Relaxed structures from a DFT study of 1,2,4-triazole adsorbed on Si(100)-(2×1), with one OH and one H on each dimer, and every OH on the same side of the row

They can include metastable forms and reference structures, such as a clean host or a free molecule. Learned potentials proposed many of the starting structures, and made any amorphous part.

A slab (C2H27N3O4Si56), relaxed in r2SCAN+rVV10 with the first 32 atoms held:
92
Lattice="10.8715 0 0 0 10.8715 0 0 0 32" pbc="T T F"
H 0.806 0.806 5.006
H 6.239 0.804 5
H 1.912 1.912 5.006
H 7.35 1.914 5
H 3.524 3.524 5.006
H 8.957 3.522 5
H 4.63 4.63 5.006
H 10.068 4.632 5
H 0.804 6.239 5
H 6.242 6.242 5.006
H 7.348 7.348 5.006
H 1.914 7.35 5
H 3.522 8.957 5
H 8.959 8.959 5.006
H 4.632 10.068 5
H 10.066 10.066 5.006
Si 0 0 5.928
Si 5.436 0 5.928
Si 2.718 2.718 5.928
Si 8.154 2.718 5.928
Si 0 5.436 5.928
Si 5.436 5.436 5.928
Si 2.718 8.154 5.928
Si 8.154 8.154 5.928
Si 4.077 1.359 7.287
Si 9.513 1.359 7.287
Si 1.359 4.077 7.287
Si 6.795 4.077 7.287
Si 4.077 6.795 7.287
Si 9.513 6.795 7.287
Si 1.359 9.513 7.287
Si 6.795 9.513 7.287
Si 8.129 0.022 8.644
Si 5.449 2.691 8.645
Si 10.851 2.743 8.645
Si 8.184 5.419 8.643
Si 2.693 5.456 8.644
Si 0.015 8.125 8.643
Si 5.415 8.179 8.643
Si 2.744 10.86 8.644
Si 1.369 1.375 9.927
Si 4.059 4.063 9.926
Si 6.808 6.806 9.917
Si 9.501 9.502 9.92
Si 6.788 1.354 10.079
Si 9.52 4.084 10.082
Si 1.351 6.785 10.08
Si 4.084 9.524 10.076
Si 5.47 5.402 11.197
Si 0.027 10.843 11.203
Si 2.7 2.733 11.293
Si 8.143 8.163 11.274
Si 2.718 8.156 11.446
Si 5.438 0 11.499
Si 8.16 2.712 11.456
Si 0.007 5.427 11.506
Si 9.605 1.268 12.644
Si 4.164 6.706 12.624
Si 4.004 1.428 12.747
Si 6.737 4.132 12.717
Si 9.447 6.866 12.737
Si 1.302 9.574 12.715
Si 1.402 4.005 12.83
Si 6.854 9.452 12.792
Si 2.212 0.489 13.947
Si 4.942 3.226 13.945
Si 3.264 4.972 13.926
Si 7.649 5.932 13.93
Si 5.901 7.599 13.924
Si 10.373 8.67 13.928
Si 8.684 10.408 13.946
Si 0.45 2.151 13.991
H 2.577 0.095 15.341
H 7.984 5.571 15.34
H 10.753 8.319 15.329
H 5.313 2.886 15.351
O 5.235 7.812 15.45
O 8.312 0.052 15.478
O 10.723 2.312 15.512
O 2.955 5.585 15.469
H 3.601 6.261 15.725
H 8.913 0.732 15.813
H 10.74 3.189 15.988
H 5.799 8.208 16.121
H 1.419 5.69 16.377
N 10.575 4.638 16.846
N 0.526 5.706 16.884
C 9.554 5.023 17.597
C 10.845 6.663 17.639
H 8.706 4.379 17.771
H 0.444 7.616 17.819
N 9.674 6.266 18.109

A slab (C2H27N3O4Si56), relaxed in r2SCAN+rVV10 with the first 32 atoms held:
92
Lattice="10.8715 0 0 0 10.8715 0 0 0 32" pbc="T T F"
H 0.806 0.806 5.006
H 6.239 0.804 5
H 1.912 1.912 5.006
H 7.35 1.914 5
H 3.524 3.524 5.006
H 8.957 3.522 5
H 4.63 4.63 5.006
H 10.068 4.632 5
H 0.804 6.239 5
H 6.242 6.242 5.006
H 7.348 7.348 5.006
H 1.914 7.35 5
H 3.522 8.957 5
H 8.959 8.959 5.006
H 4.632 10.068 5
H 10.066 10.066 5.006
Si 0 0 5.928
Si 5.436 0 5.928
Si 2.718 2.718 5.928
Si 8.154 2.718 5.928
Si 0 5.436 5.928
Si 5.436 5.436 5.928
Si 2.718 8.154 5.928
Si 8.154 8.154 5.928
Si 4.077 1.359 7.287
Si 9.513 1.359 7.287
Si 1.359 4.077 7.287
Si 6.795 4.077 7.287
Si 4.077 6.795 7.287
Si 9.513 6.795 7.287
Si 1.359 9.513 7.287
Si 6.795 9.513 7.287
Si 8.13 0.021 8.644
Si 5.451 2.692 8.644
Si 10.851 2.742 8.644
Si 8.183 5.418 8.643
Si 2.694 5.457 8.644
Si 0.017 8.126 8.644
Si 5.414 8.178 8.643
Si 2.743 10.858 8.644
Si 1.367 1.371 9.926
Si 4.063 4.065 9.925
Si 6.806 6.805 9.917
Si 9.504 9.504 9.922
Si 6.79 1.355 10.079
Si 9.522 4.084 10.081
Si 1.351 6.786 10.081
Si 4.082 9.52 10.076
Si 5.467 5.406 11.204
Si 0.024 10.846 11.213
Si 2.704 2.728 11.282
Si 8.148 8.158 11.269
Si 8.162 2.715 11.457
Si 0.009 5.428 11.505
Si 2.716 8.155 11.453
Si 5.44 10.868 11.492
Si 4.165 6.711 12.639
Si 9.597 1.27 12.658
Si 4.005 1.422 12.738
Si 6.742 4.138 12.717
Si 9.446 6.866 12.739
Si 1.299 9.573 12.723
Si 1.409 4 12.811
Si 6.859 9.449 12.778
Si 2.215 0.49 13.947
Si 4.947 3.218 13.929
Si 3.267 4.959 13.92
Si 7.65 5.934 13.941
Si 5.905 7.613 13.93
Si 10.373 8.664 13.943
Si 0.452 2.157 13.984
Si 8.679 10.4 13.95
H 2.591 0.093 15.339
H 5.318 2.876 15.337
H 7.997 5.563 15.347
H 10.749 8.302 15.343
O 5.242 7.876 15.446
O 8.276 0.034 15.479
O 10.692 2.382 15.489
O 2.962 5.499 15.491
H 3.457 6.298 15.722
H 8.836 0.746 15.815
H 5.741 8.426 16.056
H 0.484 2.512 16.217
H 2.862 4.207 16.742
N 2.865 3.369 17.335
N 1.804 2.536 17.363
C 3.829 2.886 18.13
C 2.2 1.582 18.192
H 4.779 3.377 18.268
H 1.566 0.743 18.434
N 3.442 1.754 18.694

A slab (C2H27N3O4Si56), relaxed in r2SCAN+rVV10 with the first 32 atoms held:
92
Lattice="10.8715 0 0 0 10.8715 0 0 0 32" pbc="T T F"
H 0.806 0.806 5.006
H 6.239 0.804 5
H 1.912 1.912 5.006
H 7.35 1.914 5
H 3.524 3.524 5.006
H 8.957 3.522 5
H 4.63 4.63 5.006
H 10.068 4.632 5
H 0.804 6.239 5
H 6.242 6.242 5.006
H 7.348 7.348 5.006
H 1.914 7.35 5
H 3.522 8.957 5
H 8.959 8.959 5.006
H 4.632 10.068 5
H 10.066 10.066 5.006
Si 0 0 5.928
Si 5.436 0 5.928
Si 2.718 2.718 5.928
Si 8.154 2.718 5.928
Si 0 5.436 5.928
Si 5.436 5.436 5.928
Si 2.718 8.154 5.928
Si 8.154 8.154 5.928
Si 4.077 1.359 7.287
Si 9.513 1.359 7.287
Si 1.359 4.077 7.287
Si 6.795 4.077 7.287
Si 4.077 6.795 7.287
Si 9.513 6.795 7.287
Si 1.359 9.513 7.287
Si 6.795 9.513 7.287
Si 8.135 0.025 8.644
Si 5.464 2.704 8.643
Si 10.846 2.739 8.643
Si 8.166 5.41 8.646
Si 2.696 5.463 8.643
Si 0.028 8.139 8.644
Si 5.412 8.173 8.644
Si 2.734 10.841 8.644
Si 1.348 1.346 9.918
Si 4.089 4.094 9.918
Si 6.775 6.783 9.93
Si 9.525 9.524 9.925
Si 6.806 1.37 10.076
Si 9.506 4.073 10.078
Si 1.364 6.803 10.081
Si 4.069 9.499 10.081
Si 2.745 2.695 11.191
Si 8.18 8.125 11.206
Si 10.866 0.011 11.28
Si 5.415 5.446 11.291
Si 5.443 10.868 11.442
Si 8.159 2.719 11.5
Si 0.003 5.433 11.455
Si 2.727 8.138 11.508
Si 1.455 3.99 12.636
Si 6.875 9.422 12.643
Si 4.032 1.427 12.691
Si 6.725 4.149 12.746
Si 9.448 6.851 12.719
Si 1.296 9.577 12.743
Si 9.574 1.302 12.797
Si 4.117 6.711 12.831
Si 2.232 0.528 13.9
Si 0.543 2.258 13.94
Si 4.935 3.202 13.941
Si 5.959 7.689 13.945
Si 10.359 8.652 13.93
Si 8.616 10.325 13.932
Si 3.17 4.853 14.001
Si 7.652 5.951 13.95
H 2.653 0.223 15.305
H 5.296 2.794 15.332
H 10.678 8.281 15.34
H 8.034 5.598 15.352
O 0.232 2.767 15.491
O 2.589 4.953 15.533
O 5.574 8.264 15.465
O 7.97 10.56 15.459
H 0.844 3.46 15.781
H 6.198 8.926 15.791
H 2.447 5.82 16.021
H 3.387 8.655 15.967
H 8.544 0.083 16.123
C 2.523 8.423 16.573
N 2.049 7.215 16.834
N 1.777 9.325 17.222
H 1.858 10.329 17.208
C 0.994 7.454 17.657
N 0.79 8.729 17.924
H 0.367 6.676 18.062

A slab (C2H27N3O4Si56), relaxed in r2SCAN+rVV10 with the first 32 atoms held:
92
Lattice="10.8715 0 0 0 10.8715 0 0 0 32" pbc="T T F"
H 0.806 0.806 5.006
H 6.239 0.804 5
H 1.912 1.912 5.006
H 7.35 1.914 5
H 3.524 3.524 5.006
H 8.957 3.522 5
H 4.63 4.63 5.006
H 10.068 4.632 5
H 0.804 6.239 5
H 6.242 6.242 5.006
H 7.348 7.348 5.006
H 1.914 7.35 5
H 3.522 8.957 5
H 8.959 8.959 5.006
H 4.632 10.068 5
H 10.066 10.066 5.006
Si 0 0 5.928
Si 5.436 0 5.928
Si 2.718 2.718 5.928
Si 8.154 2.718 5.928
Si 0 5.436 5.928
Si 5.436 5.436 5.928
Si 2.718 8.154 5.928
Si 8.154 8.154 5.928
Si 4.077 1.359 7.287
Si 9.513 1.359 7.287
Si 1.359 4.077 7.287
Si 6.795 4.077 7.287
Si 4.077 6.795 7.287
Si 9.513 6.795 7.287
Si 1.359 9.513 7.287
Si 6.795 9.513 7.287
Si 8.133 0.025 8.643
Si 5.462 2.705 8.643
Si 10.847 2.739 8.644
Si 8.165 5.411 8.645
Si 2.698 5.46 8.644
Si 0.03 8.137 8.643
Si 5.412 8.174 8.645
Si 2.736 10.84 8.642
Si 1.351 1.346 9.916
Si 4.089 4.092 9.925
Si 6.776 6.782 9.931
Si 9.524 9.521 9.919
Si 6.8 1.368 10.076
Si 9.504 4.074 10.077
Si 1.369 6.804 10.081
Si 4.07 9.503 10.083
Si 2.748 2.686 11.199
Si 8.184 8.125 11.206
Si 10.863 0.01 11.269
Si 5.415 5.449 11.294
Si 8.152 2.72 11.493
Si 0.006 5.434 11.451
Si 2.731 8.141 11.509
Si 5.44 10.87 11.454
Si 1.45 3.985 12.63
Si 6.879 9.42 12.643
Si 4.026 1.423 12.717
Si 6.721 4.145 12.747
Si 9.453 6.847 12.718
Si 1.291 9.581 12.735
Si 9.573 1.303 12.779
Si 4.127 6.722 12.835
Si 2.21 0.527 13.915
Si 0.525 2.265 13.937
Si 7.66 5.94 13.944
Si 10.355 8.654 13.927
Si 8.617 10.338 13.925
Si 4.924 3.217 13.951
Si 3.15 4.873 13.987
Si 5.981 7.686 13.956
H 2.574 0.189 15.33
H 5.29 2.817 15.345
H 8.043 5.586 15.345
H 10.695 8.288 15.339
O 7.982 10.603 15.449
O 0.169 2.781 15.474
O 2.461 5.044 15.469
O 5.658 8.245 15.486
H 0.736 3.508 15.772
H 2.179 8.485 15.759
H 6.274 8.918 15.802
H 8.511 0.251 16.062
H 2.786 5.747 16.11
C 2.836 8.271 16.587
N 3.203 7.076 17.017
N 3.412 9.204 17.348
H 3.359 10.206 17.256
C 4.035 7.356 18.054
N 4.193 8.642 18.295
H 4.532 6.599 18.638

A slab (C2H27N3O4Si56), relaxed in r2SCAN+rVV10 with the first 32 atoms held:
92
Lattice="10.8715 0 0 0 10.8715 0 0 0 32" pbc="T T F"
H 0.806 0.806 5.006
H 6.239 0.804 5
H 1.912 1.912 5.006
H 7.35 1.914 5
H 3.524 3.524 5.006
H 8.957 3.522 5
H 4.63 4.63 5.006
H 10.068 4.632 5
H 0.804 6.239 5
H 6.242 6.242 5.006
H 7.348 7.348 5.006
H 1.914 7.35 5
H 3.522 8.957 5
H 8.959 8.959 5.006
H 4.632 10.068 5
H 10.066 10.066 5.006
Si 0 0 5.928
Si 5.436 0 5.928
Si 2.718 2.718 5.928
Si 8.154 2.718 5.928
Si 0 5.436 5.928
Si 5.436 5.436 5.928
Si 2.718 8.154 5.928
Si 8.154 8.154 5.928
Si 4.077 1.359 7.287
Si 9.513 1.359 7.287
Si 1.359 4.077 7.287
Si 6.795 4.077 7.287
Si 4.077 6.795 7.287
Si 9.513 6.795 7.287
Si 1.359 9.513 7.287
Si 6.795 9.513 7.287
Si 8.135 0.023 8.643
Si 5.463 2.696 8.642
Si 10.855 2.738 8.648
Si 8.166 5.416 8.644
Si 2.693 5.462 8.643
Si 0.022 8.135 8.646
Si 5.42 8.158 8.64
Si 2.729 10.863 8.643
Si 4.08 4.081 9.912
Si 9.515 9.518 9.928
Si 1.368 1.377 9.954
Si 6.784 6.775 9.95
Si 4.072 9.502 10.037
Si 6.805 1.363 10.077
Si 9.506 4.078 10.065
Si 1.353 6.792 10.081
Si 8.168 8.136 11.241
Si 10.869 0.01 11.26
Si 2.755 2.743 11.267
Si 5.419 5.4 11.28
Si 5.439 10.838 11.419
Si 8.167 2.725 11.483
Si 10.857 5.425 11.467
Si 2.722 8.167 11.452
Si 4.032 1.376 12.677
Si 1.404 3.997 12.717
Si 4.15 6.752 12.714
Si 9.448 6.857 12.741
Si 6.866 9.439 12.694
Si 1.293 9.579 12.722
Si 9.584 1.3 12.762
Si 6.742 4.146 12.76
Si 2.238 0.492 13.923
Si 5.933 7.677 13.948
Si 10.36 8.668 13.932
Si 8.638 10.358 13.937
Si 0.523 2.204 13.982
Si 5.405 2.694 14.049
Si 2.737 5.413 14.032
Si 7.649 5.96 13.968
H 6.324 1.759 14.762
O 1.684 6.413 14.851
H 2.007 7.285 15.096
H 2.626 0.123 15.32
N 4.474 3.373 15.375
H 8.009 5.6 15.372
H 10.685 8.359 15.357
O 0.142 2.608 15.534
C 3.607 4.55 15.5
O 5.41 8.113 15.466
O 8.099 10.669 15.486
H 5.98 8.728 15.939
H 8.677 0.342 16.03
H 0.893 3.086 15.955
H 4.187 5.348 16.015
N 2.567 4.014 16.422
C 4.248 2.673 16.554
H 4.889 1.853 16.848
H 2.203 4.743 17.024
N 3.229 3.033 17.238
